Relaxed structures from a DFT study of interstitial O in amorphous In-Ga-Zn oxide (In:Ga:Zn = 2:3:1)

They can include metastable forms and reference structures, such as a clean host or a free molecule. Learned potentials proposed many of the starting structures, and made any amorphous part.

A periodic cell (Ga36In24O102Zn12), relaxed in r2SCAN:
174
Lattice="12.9499 0 0 0 12.9499 0 0 0 12.9499" pbc="T T T"
O 7.594 2.545 0.024
In 11.545 3.192 0.232
O 0.331 6.762 0.236
O 4.566 0.915 0.29
O 0.157 1.673 0.332
Zn 10.242 10.664 0.316
O 6.958 11.94 0.296
Ga 12.739 12.746 0.293
O 8.191 6.679 0.409
Zn 10.023 6.278 0.573
O 6.565 9.135 0.62
O 1.572 12.098 0.978
In 6.733 5.386 1.248
O 2.452 2.566 1.365
O 10.094 2.22 1.511
O 3.066 5.63 1.456
In 12.539 8.396 1.523
In 3.083 0.476 1.679
O 5.481 3.7 1.726
Ga 8.305 2.582 1.755
O 12.615 4.139 1.754
O 1.834 8.559 1.781
Ga 7.562 12.674 1.764
O 9.37 12.595 1.871
In 1.064 5.623 1.989
O 10.666 7.305 2.054
In 3.857 7.714 2.081
O 9.802 9.964 2.055
O 12.092 12.569 2.066
O 8.24 4.346 2.313
Ga 6.694 9.714 2.326
O 7.181 1.326 2.542
O 5.697 6.663 2.5
Ga 10.724 0.815 2.616
In 0.676 2.431 2.552
In 3.67 3.972 2.679
O 4.898 9.53 2.71
O 4.492 12.468 2.92
In 0.697 11.721 3.113
Ga 9.633 8.495 3.162
O 12.789 9.698 3.226
O 7.407 11.289 3.177
O 0.214 6.995 3.262
O 7.763 8.469 3.28
Ga 9.463 11.354 3.27
O 1.719 0.698 3.358
O 11.948 1.915 3.562
Zn 11.466 6.22 3.642
Zn 5.655 0.903 3.667
O 1.625 4.126 3.675
Ga 4.07 10.843 3.691
Ga 1.483 8.651 3.768
Ga 6.697 7.101 3.94
O 4.266 2.22 3.959
O 3.067 7.725 4.041
O 2.274 10.648 4.121
Ga 8.435 4.324 4.158
O 10.191 12.815 4.25
O 9.242 2.558 4.378
O 4.442 4.868 4.483
O 10.23 5.038 4.553
O 9.837 10.085 4.579
O 10.585 7.696 4.686
O 7.942 6.038 4.776
Zn 2.674 1.442 4.873
In 11.182 3.176 4.985
Ga 5.196 3.353 5.139
O 7.016 3.437 5.106
In 11.867 9.527 5.149
Zn 6.838 11.675 5.11
O 5.065 10.856 5.241
O 12.721 11.688 5.235
O 6.662 0.652 5.444
O 5.658 7.58 5.364
Ga 1.295 4.39 5.541
In 3.808 6.519 5.548
Ga 8.025 1.906 5.609
O 0.789 8.783 5.633
Ga 11.343 12.914 5.676
Ga 9.511 6.567 5.766
O 12.448 4.518 6.01
O 1.804 6.081 6.046
O 2.184 2.924 6.13
O 11.782 1.666 6.26
Ga 9.244 9.835 6.328
O 2.672 0.315 6.436
O 8.505 8.14 6.42
In 1.573 11.508 6.373
O 7.864 10.939 6.527
O 4.864 2.652 6.793
Ga 6.727 7.894 6.776
Ga 0.97 7.482 6.922
Ga 4.515 10.42 6.911
O 10.932 9.707 7.044
O 8.889 2.279 7.248
O 2.803 10.135 7.315
O 10.533 12.55 7.302
Zn 5.379 0.814 7.421
O 4.236 5.848 7.488
O 9.846 5.883 7.462
Ga 2.453 1.848 7.628
O 12.22 7.065 7.578
O 5.693 9.146 7.686
Ga 12.045 5.15 7.754
Ga 4.767 4.134 7.935
O 5.223 11.829 7.899
In 10.883 1.645 8.117
Zn 6.864 10.756 8.121
O 7.008 6.916 8.302
O 0.609 11.619 8.251
O 6.53 4.056 8.434
O 2.002 7.745 8.418
In 11.586 11.144 8.423
O 0.896 1.776 8.621
Ga 7.614 2.557 8.573
O 0.768 4.888 8.558
O 6.971 0.847 8.65
Ga 8.788 6.745 8.748
O 3.785 1.176 8.829
O 11.302 3.695 8.822
O 3.27 3.71 8.969
In 2.576 5.809 9.095
Ga 11.645 7.805 9.204
O 9.776 8.284 9.3
In 5.403 7.717 9.426
In 2.201 9.627 9.386
Zn 4.195 12.306 9.533
Zn 0.39 3.334 9.626
O 12.587 9.329 9.633
O 11.662 0.542 9.724
O 7.889 10.903 9.672
In 1.007 0.105 9.872
O 4.64 5.913 10.146
O 4.116 9.136 10.14
Ga 7.312 12.651 10.071
O 8.307 3.174 10.17
O 2.576 11.606 10.18
Ga 3.708 2.445 10.317
O 8.567 5.78 10.294
O 11.802 6.278 10.254
Ga 9.197 9.773 10.329
O 10.621 10.975 10.282
In 6.632 4.708 10.443
In 10.242 4.532 10.506
O 5.518 2.697 10.741
O 5.665 12.415 10.788
O 8.777 0.391 10.94
O 6.638 8.298 11.048
Ga 10.566 12.745 10.965
O 2.214 1.487 11.118
O 1.909 6.247 11.134
Ga 12.72 10.064 11.37
O 10.465 2.597 11.522
O 1.55 9.46 11.533
Ga 8.714 2.105 11.623
O 0.363 3.845 11.591
Ga 0.087 5.753 11.596
O 0.281 11.894 11.553
O 3.33 3.616 12.001
In 3.783 5.664 12.142
In 5.002 9.287 12.06
O 9.156 9.37 12.095
Zn 2.287 11.233 12.202
O 5.876 5.041 12.354
O 10.983 5.123 12.441
Ga 1.712 2.676 12.463
Ga 7.771 8.236 12.511
Zn 1.918 7.922 12.596
Ga 5.338 12.344 12.591
O 10.924 12.44 12.689
In 5.361 2.812 12.816
O 4.119 10.992 12.805
O 3.895 7.686 12.883
O 11.921 9.615 12.927
